Relaxed structures: Im-3m Na(110) on Pm-3m PrCd(100)

12 cells of Na(110) on 10 of PrCd(100), with [1-11] along [01-1]; the film is strained by +1.1% and −1.2% in the plane and +0.0% along its normal. The learned potential PET-MAD placed the film on the substrate, for up to three pairs of terminations. DFT then relaxed up to 6 Å on each side of the interface, with the rest of the substrate held and the rest of the film rigid, and the same atoms of each slab alone.

The interface (Cd30Na48Pr30), relaxed in r2SCAN+rVV10:
108
Lattice="-7.6992 7.6992 0 -11.5488 -7.6992 0 0 0 34.56" pbc="T T F"
Pr -11.549 -3.855 6.977
Pr -7.699 -3.855 6.977
Pr -15.398 -0.005 6.977
Pr -11.549 -0.005 6.977
Pr -7.699 -0.005 6.977
Pr -3.85 -0.005 6.977
Pr -11.549 3.844 6.977
Pr -7.699 3.844 6.977
Pr -3.85 3.844 6.977
Pr -7.699 7.694 6.977
Cd -9.622 -5.777 8.777
Cd -13.472 -1.928 8.777
Cd -9.622 -1.928 8.777
Cd -5.773 -1.928 8.777
Cd -13.472 1.922 8.777
Cd -9.622 1.922 8.777
Cd -5.773 1.922 8.777
Cd -1.923 1.922 8.777
Cd -9.622 5.771 8.777
Cd -5.773 5.771 8.777
Pr -11.55 -3.848 10.838
Pr -7.7 -3.848 10.838
Pr -15.399 0.002 10.838
Pr -11.55 0.002 10.838
Pr -7.7 0.002 10.838
Pr -3.85 0.002 10.838
Pr -0.001 0.002 10.838
Pr -11.55 3.851 10.838
Pr -7.7 3.851 10.838
Pr -3.85 3.852 10.838
Cd -9.625 -1.774 12.745
Cd -1.985 1.812 12.716
Cd -9.736 5.918 12.74
Cd -9.487 -5.901 12.791
Cd -17.171 -1.802 12.776
Cd -5.705 -1.765 12.789
Cd -13.564 -1.75 12.796
Cd -9.605 1.73 12.761
Cd -5.742 1.735 12.803
Cd -13.594 1.782 12.802
Pr -7.707 3.841 14.32
Pr -11.563 -3.839 14.393
Pr -11.556 3.819 14.534
Pr -7.691 -3.786 14.637
Pr -15.361 -3.874 14.674
Pr -7.679 7.67 14.654
Pr -11.589 0.073 14.847
Pr -7.704 -0.14 14.911
Pr -3.779 0.081 14.94
Pr -15.416 -0.034 15.064
Cd -9.438 2.206 16.445
Cd -6.039 2.198 16.434
Cd -9.477 5.461 16.433
Cd -13.126 -5.629 16.548
Cd -9.793 -5.483 16.473
Cd -9.911 -2.14 16.54
Cd -6.016 5.45 16.471
Cd -13.285 -2.258 16.584
Cd -5.491 -2.106 16.574
Cd -13.538 2.21 16.62
Na -18.89 -0.008 18.345
Na -7.62 -3.1 18.476
Na -3.77 2.902 18.486
Na -11.493 3.643 18.542
Na -2.909 -0.516 18.632
Na -12.616 -0.035 18.616
Na -11.465 -3.83 18.709
Na -15.617 -1.734 18.741
Na -9.391 0.138 18.73
Na -6.119 0.144 18.67
Na -7.707 3.815 18.673
Na -15.759 1.519 18.881
Na -13.213 -2.946 21.645
Na -4.805 -1.769 21.62
Na -10.579 -5.657 21.706
Na -8.972 -2.43 21.67
Na -3.048 1.411 21.738
Na -13.932 2.727 21.661
Na -9.884 3.328 21.727
Na -5.612 3.979 21.69
Na -8.239 6.444 21.671
Na -7.336 0.861 21.83
Na -15.687 -0.401 21.926
Na -11.452 0.157 21.878
Na -12.604 -5.936 24.646
Na -8.433 -5.295 24.646
Na -15.17 -3.37 24.646
Na -11 -2.728 24.646
Na -6.829 -2.087 24.646
Na -2.659 -1.445 24.646
Na -17.737 -0.804 24.646
Na -13.566 -0.162 24.646
Na -9.396 0.48 24.646
Na -5.225 1.121 24.646
Na -11.962 3.046 24.646
Na -7.792 3.688 24.646
Na -10.518 -5.612 27.601
Na -13.085 -3.045 27.601
Na -8.914 -2.404 27.601
Na -4.744 -1.762 27.601
Na -15.651 -0.479 27.601
Na -11.481 0.163 27.601
Na -7.31 0.804 27.601
Na -3.14 1.446 27.601
Na -14.047 2.729 27.601
Na -9.877 3.371 27.601
Na -5.706 4.012 27.601
Na -8.273 6.579 27.601

The strained slab of Im-3m Na(110) alone (Na48), relaxed in r2SCAN+rVV10:
48
Lattice="-7.6992 7.6992 0 -11.5488 -7.6992 0 0 0 22.4" pbc="T T F"
Na -12.602 -5.912 6.834
Na -8.408 -5.294 6.797
Na -15.185 -3.348 6.817
Na -10.973 -2.698 6.812
Na -6.821 -2.042 6.768
Na -2.697 -1.391 6.792
Na -17.757 -0.779 6.825
Na -13.553 -0.156 6.766
Na -9.392 0.515 6.784
Na -5.202 1.147 6.802
Na -11.947 3.042 6.78
Na -7.848 3.724 6.845
Na -10.559 -5.608 9.748
Na -13.096 -3.027 9.723
Na -4.737 -1.734 9.727
Na -15.666 -0.455 9.723
Na -11.45 0.154 9.676
Na -7.325 0.782 9.726
Na -3.124 1.497 9.738
Na -14.022 2.756 9.698
Na -5.697 4.044 9.735
Na -8.264 6.623 9.678
Na -8.954 -2.403 9.767
Na -9.847 3.35 9.76
Na -12.6 -5.92 12.679
Na -8.43 -5.278 12.679
Na -15.166 -3.353 12.679
Na -10.996 -2.712 12.679
Na -6.826 -2.07 12.679
Na -2.655 -1.429 12.679
Na -17.733 -0.787 12.679
Na -13.562 -0.145 12.679
Na -9.392 0.496 12.679
Na -5.222 1.138 12.679
Na -11.958 3.063 12.679
Na -7.788 3.704 12.679
Na -10.515 -5.595 15.634
Na -13.081 -3.029 15.634
Na -8.911 -2.387 15.634
Na -4.74 -1.745 15.634
Na -15.647 -0.462 15.634
Na -11.477 0.179 15.634
Na -7.307 0.821 15.634
Na -3.136 1.463 15.634
Na -14.043 2.746 15.634
Na -9.873 3.387 15.634
Na -5.703 4.029 15.634
Na -8.269 6.595 15.634

The interface (Cd30Na48Pr30), relaxed in r2SCAN+rVV10:
108
Lattice="-7.6992 7.6992 0 -11.5488 -7.6992 0 0 0 35.84" pbc="T T F"
Cd -9.618 -5.783 7.098
Cd -13.468 -1.934 7.098
Cd -9.618 -1.934 7.098
Cd -5.769 -1.934 7.098
Cd -13.468 1.916 7.098
Cd -9.618 1.916 7.098
Cd -5.769 1.916 7.098
Cd -1.919 1.916 7.098
Cd -9.618 5.766 7.098
Cd -5.769 5.766 7.098
Pr -11.546 -3.858 8.974
Pr -7.696 -3.858 8.974
Pr -15.395 -0.008 8.974
Pr -11.546 -0.008 8.974
Pr -7.696 -0.008 8.974
Pr -3.847 -0.008 8.974
Pr -11.546 3.841 8.974
Pr -7.696 3.841 8.974
Pr -3.847 3.841 8.974
Pr -7.696 7.691 8.974
Cd -13.468 -5.775 10.974
Cd -9.618 -5.774 10.974
Cd -17.317 -1.925 10.974
Cd -13.468 -1.925 10.974
Cd -9.618 -1.925 10.974
Cd -5.768 -1.925 10.974
Cd -13.468 1.925 10.974
Cd -9.618 1.925 10.974
Cd -5.768 1.925 10.974
Cd -9.618 5.774 10.974
Pr -11.543 -3.849 12.847
Pr -7.688 -3.852 12.869
Pr -15.393 0.001 12.911
Pr -11.537 0.013 12.927
Pr -7.684 0.01 12.922
Pr -3.857 -0.009 12.925
Pr -7.708 3.844 12.875
Pr -11.53 3.859 12.88
Pr -3.852 3.851 12.87
Pr -7.699 7.691 12.925
Cd -13.477 -5.73 14.804
Cd -9.619 -5.717 14.8
Cd -13.467 -1.976 14.79
Cd -9.604 -1.971 14.803
Cd -5.78 2.014 14.849
Cd -5.806 5.699 14.847
Cd -5.772 -2.011 14.852
Cd -13.437 2.012 14.852
Cd -9.627 1.989 14.878
Cd -9.609 5.723 14.878
Pr -15.392 0.002 16.541
Pr -11.536 -7.672 16.645
Pr -11.544 -3.844 16.621
Pr -11.551 -0.02 16.633
Pr -7.686 -0.004 16.597
Pr -3.864 0.016 16.595
Pr -7.708 -3.859 16.723
Pr -15.38 -3.833 16.706
Pr -11.534 3.862 16.766
Pr -7.703 3.851 16.763
Na -17.075 -1.61 19.529
Na -13.693 1.611 19.531
Na -9.546 -5.84 19.564
Na -13.546 -1.851 19.554
Na -13.13 -5.405 19.667
Na -9.964 -2.26 19.671
Na -6.266 -1.721 19.674
Na -2.135 -1.104 19.655
Na -9.452 1.17 19.651
Na -5.305 1.794 19.675
Na -11.447 3.804 20.483
Na -7.852 3.989 20.471
Na -15.44 0.089 22.653
Na -11.442 0.771 22.697
Na -7.864 7.146 22.658
Na -4.484 -1.152 22.823
Na -7.116 1.342 22.839
Na -14.106 3.414 22.795
Na -10.337 -4.94 22.857
Na -12.846 -2.522 22.887
Na -8.757 -1.676 22.899
Na -2.872 1.915 22.888
Na -5.264 4.481 22.852
Na -9.648 3.963 23.273
Na -12.389 -5.331 25.787
Na -8.219 -4.689 25.787
Na -14.956 -2.764 25.787
Na -10.785 -2.123 25.787
Na -6.615 -1.481 25.787
Na -2.444 -0.839 25.787
Na -17.522 -0.198 25.787
Na -13.352 0.444 25.787
Na -9.181 1.085 25.787
Na -5.011 1.727 25.787
Na -11.748 3.652 25.787
Na -7.577 4.293 25.787
Na -10.304 -5.006 28.742
Na -12.87 -2.439 28.742
Na -8.7 -1.798 28.742
Na -4.529 -1.156 28.742
Na -15.437 0.127 28.742
Na -11.266 0.769 28.742
Na -7.096 1.41 28.742
Na -2.925 2.052 28.742
Na -13.833 3.335 28.742
Na -9.662 3.977 28.742
Na -5.492 4.618 28.742
Na -8.058 7.185 28.742
